Relaxed structures: Cmce Ga(001) on Fm-3m MgO(100)

5 cells of Ga(001) on 9 of MgO(100), with [1-10] along [001]; the film is strained by −1.8% and −5.0% in the plane and +3.8% along its normal. The learned potential PET-MAD placed the film on the substrate, for up to three pairs of terminations. DFT then relaxed up to 6 Å on each side of the interface, with the rest of the substrate held and the rest of the film rigid, and the same atoms of each slab alone.

The interface (Ga60Mg81O81), relaxed in r2SCAN+rVV10:
222
Lattice="2.9591 2.9591 0 -14.7953 11.8363 0 0 0 44.8" pbc="T T F"
O -1.482 1.479 6.673
O 1.477 1.479 6.673
Mg -2.962 2.959 6.689
Mg -0.003 2.959 6.689
Mg 2.956 2.959 6.689
O -4.441 4.438 6.673
O -1.482 4.438 6.673
Mg -5.921 5.918 6.689
Mg -2.962 5.918 6.689
O -7.4 7.398 6.673
O -4.441 7.397 6.673
Mg -8.88 8.877 6.689
Mg -5.921 8.877 6.689
O -10.359 10.357 6.673
O -7.4 10.357 6.673
Mg -11.839 11.836 6.689
Mg -8.88 11.836 6.689
O -10.359 13.316 6.673
Mg -1.482 1.479 8.777
Mg 1.477 1.479 8.777
O -2.962 2.958 8.796
O -0.003 2.958 8.796
O 2.956 2.958 8.796
Mg -4.441 4.439 8.777
Mg -1.482 4.439 8.777
O -5.921 5.918 8.796
O -2.962 5.918 8.796
Mg -7.4 7.397 8.777
Mg -4.441 7.397 8.777
O -8.88 8.877 8.796
O -5.921 8.877 8.796
Mg -10.359 10.357 8.777
Mg -7.4 10.357 8.777
O -11.839 11.836 8.796
O -8.88 11.836 8.796
Mg -10.359 13.316 8.777
O -1.481 1.479 10.889
O 1.478 1.479 10.889
Mg -2.961 2.959 10.872
Mg -0.002 2.959 10.872
Mg 2.957 2.959 10.872
O -4.44 4.438 10.889
O -1.481 4.438 10.889
Mg -5.92 5.918 10.872
Mg -2.961 5.918 10.872
O -7.399 7.397 10.889
O -4.44 7.397 10.889
Mg -8.879 8.877 10.872
Mg -5.92 8.877 10.872
O -10.358 10.356 10.889
O -7.399 10.356 10.889
Mg -11.838 11.836 10.872
Mg -8.879 11.836 10.872
O -10.358 13.315 10.889
O 0 0 12.972
Mg -1.479 1.48 12.972
Mg 1.48 1.479 12.972
O -2.959 2.959 12.972
O 0 2.959 12.972
Mg -4.439 4.439 12.972
Mg -1.479 4.439 12.972
O -5.918 5.918 12.972
O -2.959 5.918 12.972
Mg -7.398 7.398 12.972
Mg -4.439 7.398 12.972
O -8.877 8.877 12.972
O -5.918 8.877 12.972
Mg -10.357 10.357 12.972
Mg -7.398 10.357 12.972
O -11.836 11.836 12.972
O -8.877 11.836 12.972
Mg -10.357 13.316 12.972
Mg 0 0 15.064
O -1.479 1.48 15.064
O 1.48 1.479 15.064
Mg -2.959 2.959 15.064
Mg 0 2.959 15.064
O -4.439 4.439 15.064
O -1.479 4.439 15.064
Mg -5.918 5.918 15.064
Mg -2.959 5.918 15.064
O -7.398 7.398 15.064
O -4.439 7.398 15.064
Mg -8.877 8.877 15.064
Mg -5.918 8.877 15.064
O -10.357 10.357 15.064
O -7.398 10.357 15.064
Mg -11.836 11.836 15.064
Mg -8.877 11.836 15.064
O -10.357 13.316 15.064
O 0 0 17.157
Mg -1.479 1.48 17.157
Mg 1.48 1.479 17.157
O -2.959 2.959 17.157
O 0 2.959 17.157
Mg -4.439 4.439 17.157
Mg -1.479 4.439 17.157
O -5.918 5.918 17.157
O -2.959 5.918 17.157
Mg -7.398 7.398 17.157
Mg -4.439 7.398 17.157
O -8.877 8.877 17.157
O -5.918 8.877 17.157
Mg -10.357 10.357 17.157
Mg -7.398 10.357 17.157
O -11.836 11.836 17.157
O -8.877 11.836 17.157
Mg -10.357 13.316 17.157
Mg -11.836 11.836 19.25
Mg -0.001 0.002 19.253
O -1.482 1.482 19.253
O 1.48 1.479 19.251
Mg -2.96 2.961 19.255
Mg 0 2.96 19.253
O -4.437 4.437 19.259
O -1.481 4.44 19.257
Mg -5.92 5.919 19.261
Mg -2.962 5.92 19.259
O -7.4 7.399 19.256
O -4.437 7.395 19.258
Mg -8.874 8.874 19.259
Mg -5.918 8.877 19.261
O -10.357 10.357 19.255
O -7.4 10.359 19.258
Mg -8.874 11.833 19.252
O -10.354 13.313 19.251
Mg 1.477 1.484 21.345
O -0.009 2.969 21.35
Mg -1.476 4.436 21.341
Mg -10.354 10.354 21.34
O -14.79 11.833 21.339
Mg -10.359 13.319 21.343
Mg -1.477 1.478 21.36
O -2.958 2.959 21.371
Mg -4.443 4.441 21.369
O -5.92 5.918 21.357
O -2.95 5.907 21.37
Mg -7.399 7.398 21.369
Mg -4.444 7.401 21.363
O -8.891 8.889 21.365
O -5.918 8.876 21.352
Mg -7.393 10.351 21.368
O -11.826 11.826 21.35
O -8.879 11.839 21.367
O -1.479 1.478 23.424
O -4.438 4.434 23.431
O -7.4 7.397 23.446
Mg -8.86 11.822 23.449
Mg -11.88 11.88 23.434
O -13.309 13.312 23.426
O -10.356 13.314 23.441
Mg -0.012 0.016 23.47
Mg 0.047 2.914 23.465
Mg -2.948 2.952 23.47
Mg -5.932 5.928 23.482
Mg -2.987 5.943 23.48
O -4.446 7.402 23.492
Mg -8.848 8.847 23.5
Mg -5.929 8.889 23.479
O -10.365 10.367 23.549
O -7.408 10.363 23.454
O -1.46 4.423 23.588
Ga -1.332 4.315 25.725
Ga -10.626 10.672 25.733
Ga -10.125 13.117 25.953
Ga -4.879 7.701 26.188
Ga -3.551 3.554 26.424
Ga -5.326 5.246 26.528
Ga 0.048 2.407 26.644
Ga -6.699 9.353 26.606
Ga -11.934 14.671 26.656
Ga -9.388 8.838 26.772
Ga -8.821 12.16 28.271
Ga -2.267 2.635 28.424
Ga -3.67 6.844 28.423
Ga -13.146 13.272 28.473
Ga -7.796 7.971 28.556
Ga -4.093 4.459 28.954
Ga -13.582 10.881 28.952
Ga -5.347 8.622 29.118
Ga 0.063 3.4 29.232
Ga -9.414 9.979 29.221
Ga 2.146 2.846 30.733
Ga -2.053 4.06 30.714
Ga -6.137 5.211 30.725
Ga -11.511 10.568 30.686
Ga -7.354 9.381 30.769
Ga -0.346 2.147 31.557
Ga -1.53 6.29 31.557
Ga -5.673 7.474 31.557
Ga -9.815 8.657 31.557
Ga -10.999 12.8 31.557
Ga -2.417 2.744 33.09
Ga -3.601 6.886 33.09
Ga -7.744 8.07 33.09
Ga -8.927 12.213 33.09
Ga -13.07 13.396 33.09
Ga 0.034 3.453 33.87
Ga -4.109 4.637 33.87
Ga -5.293 8.779 33.87
Ga -9.435 9.963 33.87
Ga -13.578 11.146 33.87
Ga 2.034 2.725 35.536
Ga -2.109 3.908 35.536
Ga -6.252 5.092 35.536
Ga -7.435 9.235 35.536
Ga -11.578 10.418 35.536
Ga -0.402 2.069 36.141
Ga -1.585 6.212 36.141
Ga -5.728 7.396 36.141
Ga -9.87 8.579 36.141
Ga -11.054 12.722 36.141
Ga -1.726 2.917 38.215
Ga 0.752 3.474 38.151
Ga -3.391 4.658 38.151
Ga -2.91 7.059 38.215
Ga -7.052 8.243 38.215
Ga -4.574 8.801 38.151
Ga -11.195 9.427 38.215
Ga -8.717 9.985 38.151
Ga -12.86 11.168 38.151
Ga -12.379 13.569 38.215

The strained slab of Cmce Ga(001) alone (Ga60), relaxed in r2SCAN+rVV10:
60
Lattice="2.9591 2.9591 0 -14.7953 11.8363 0 0 0 25.6" pbc="T T F"
Ga 0.36 2.342 6.888
Ga 2.832 2.903 6.931
Ga -3.783 3.526 6.888
Ga -1.311 4.087 6.931
Ga -5.454 5.27 6.931
Ga -4.966 7.668 6.888
Ga -9.109 8.852 6.888
Ga -6.637 9.413 6.931
Ga -10.78 10.597 6.931
Ga -10.293 12.995 6.888
Ga -2.471 2.667 8.947
Ga -3.655 6.809 8.947
Ga -7.797 7.993 8.947
Ga -8.981 12.136 8.947
Ga -13.124 13.319 8.947
Ga -0.027 3.323 9.571
Ga -4.169 4.507 9.571
Ga -5.353 8.649 9.571
Ga -9.496 9.833 9.571
Ga -13.638 11.017 9.571
Ga 2.102 2.881 11.219
Ga -2.04 4.065 11.219
Ga -6.183 5.249 11.219
Ga -7.367 9.391 11.219
Ga -11.509 10.575 11.219
Ga -0.347 2.164 12.038
Ga -1.531 6.307 12.038
Ga -5.673 7.491 12.038
Ga -9.816 8.674 12.038
Ga -11 12.817 12.038
Ga -2.418 2.761 13.57
Ga -3.601 6.903 13.57
Ga -7.744 8.087 13.57
Ga -8.928 12.23 13.57
Ga -13.07 13.413 13.57
Ga 0.033 3.47 14.351
Ga -4.11 4.654 14.351
Ga -5.293 8.796 14.351
Ga -9.436 9.98 14.351
Ga -13.579 11.164 14.351
Ga 2.033 2.742 16.017
Ga -2.11 3.925 16.017
Ga -6.252 5.109 16.017
Ga -7.436 9.252 16.017
Ga -11.579 10.435 16.017
Ga -0.402 2.087 16.622
Ga -1.586 6.229 16.622
Ga -5.728 7.413 16.622
Ga -9.871 8.596 16.622
Ga -11.055 12.739 16.622
Ga 0.752 3.492 18.631
Ga -3.391 4.675 18.631
Ga -4.575 8.818 18.631
Ga -8.717 10.002 18.631
Ga -12.86 11.185 18.631
Ga -1.727 2.934 18.696
Ga -2.91 7.076 18.696
Ga -7.053 8.26 18.696
Ga -11.196 9.444 18.696
Ga -12.379 13.586 18.696
